Relaxed point defects in W2C (P-31m)

Each is one defect in a periodic cell, named by the atoms that it adds and removes. Nearby atoms may have rearranged, and its site needn't be the most stable one. Unless it was free, the lattice is the bulk crystal's, which may come from another functional.

Ag in place of one W atom (AgC24W47), relaxed in r2SCAN:
72
Lattice="0 0 9.488 5.2264 9.0524 0 -10.4528 0 0" pbc="T T T"
C -5.24 0 0.072
Ag -8.514 0 0.907
W -0.928 1.539 1.119
W 4.299 7.514 1.119
W -3.498 0 1.193
W -6.108 1.561 1.192
W -3.469 3.04 1.188
W 1.761 3.058 1.215
W -6.124 4.539 1.187
W -0.898 4.513 1.187
W -3.465 5.994 1.215
W 1.757 6.013 1.188
W -0.881 7.491 1.192
C -2.614 1.503 2.388
C -7.831 1.557 2.409
C -5.217 3.032 2.382
C -0.009 2.977 2.364
C 0.01 6.021 2.382
C -5.236 6.076 2.364
C -2.605 7.496 2.409
C 2.613 7.55 2.388
W -6.966 0 3.546
W -1.726 0 3.582
W -4.362 1.501 3.578
W -9.511 1.568 3.629
W -6.935 3.048 3.6
W -1.745 3.005 3.573
W -4.331 4.539 3.554
W 0.896 4.513 3.554
W -1.709 6.005 3.6
W 3.481 6.047 3.573
W -4.285 7.484 3.629
W 0.865 7.552 3.578
C -10.424 0 4.707
C -5.246 0 4.739
C -2.617 4.512 4.755
C 2.61 4.54 4.755
W -3.486 0 5.9
W -6.086 1.512 5.922
W -0.867 1.501 5.917
W -8.701 3.025 5.915
W -3.498 3.022 5.913
W -6.098 4.536 5.925
W -0.872 4.517 5.925
W -3.474 6.028 5.915
W 1.728 6.031 5.913
W -0.859 7.54 5.922
W 4.359 7.551 5.917
W -8.747 0 5.955
C -7.851 1.51 7.133
C -2.634 1.519 7.092
C -5.237 3.021 7.125
C -0.008 3.015 7.126
C -5.234 6.037 7.126
C -0.011 6.031 7.125
C -2.624 7.542 7.133
C 2.593 7.533 7.092
W -6.815 0 8.188
W -1.805 0 8.278
W -4.372 1.497 8.323
W 0.805 1.474 8.298
W -6.979 2.993 8.335
W -1.748 3.005 8.323
W -4.366 4.524 8.314
W 0.86 4.528 8.314
W 3.478 6.048 8.323
W -1.752 6.059 8.335
W -4.422 7.578 8.298
W 0.855 7.555 8.323
C -0.084 0 9.479
C -2.611 4.522 9.46
C 2.615 4.53 9.46

Ag in place of one C atom (AgC23W48), relaxed in r2SCAN:
72
Lattice="0 0 9.488 5.2264 9.0524 0 -10.4528 0 0" pbc="T T T"
W -1.119 1.332 0.973
W -8.433 2.891 0.973
W -0.9 4.83 0.973
W -8.713 0 1.174
W -6.046 1.504 1.178
W -3.484 3.02 1.174
W -6.091 4.542 1.16
W -3.502 6.033 1.16
W 1.744 6.033 1.174
W -6.087 7.53 1.16
W -0.893 7.591 1.178
W 1.713 9.01 1.178
C -7.78 1.474 2.372
C -2.673 1.474 2.372
C -5.226 3.048 2.372
Ag 0 3.017 2.372
C -5.226 6.035 2.372
C 0 6.104 2.372
C -2.64 7.528 2.372
C 2.64 7.528 2.372
W -1.74 0 3.57
W -4.407 1.504 3.566
W -6.969 3.02 3.57
W -4.362 4.542 3.584
W -6.951 6.033 3.584
W -1.744 6.033 3.57
W -4.366 7.53 3.584
W 0.893 7.591 3.566
W -1.713 9.01 3.566
W -9.333 1.332 3.771
W -2.019 2.891 3.771
W 0.9 4.83 3.771
C -5.226 0 4.753
C -7.803 4.516 4.783
C -2.622 4.563 4.783
C 5.199 9.026 4.783
W -6.076 1.507 5.915
W -0.901 1.519 5.907
W -8.705 2.987 5.907
W -6.098 4.531 5.932
W -0.847 4.547 5.907
W -3.488 6.032 5.932
W -6.093 7.542 5.932
W -0.881 7.563 5.915
W 1.73 9.034 5.915
W -3.483 3.035 5.975
W 1.756 6.025 5.975
W -3.5 9.045 5.975
C -7.815 1.495 7.116
C -2.638 1.495 7.116
C -5.226 3.012 7.116
C 0 3.017 7.116
C -5.226 6.035 7.116
C 0 6.063 7.116
C -2.608 7.547 7.116
C 2.608 7.547 7.116
W -9.552 1.519 8.325
W -4.377 1.507 8.317
W -6.97 3.035 8.257
W -1.748 2.987 8.325
W -4.355 4.531 8.3
W 0.847 4.547 8.325
W -6.965 6.032 8.3
W -1.756 6.025 8.257
W -4.36 7.542 8.3
W 0.881 7.563 8.317
W -1.73 9.034 8.317
W 3.5 9.045 8.257
C -2.65 4.516 9.448
C 2.622 4.563 9.448
C -5.199 9.026 9.448
C -5.226 0 9.479
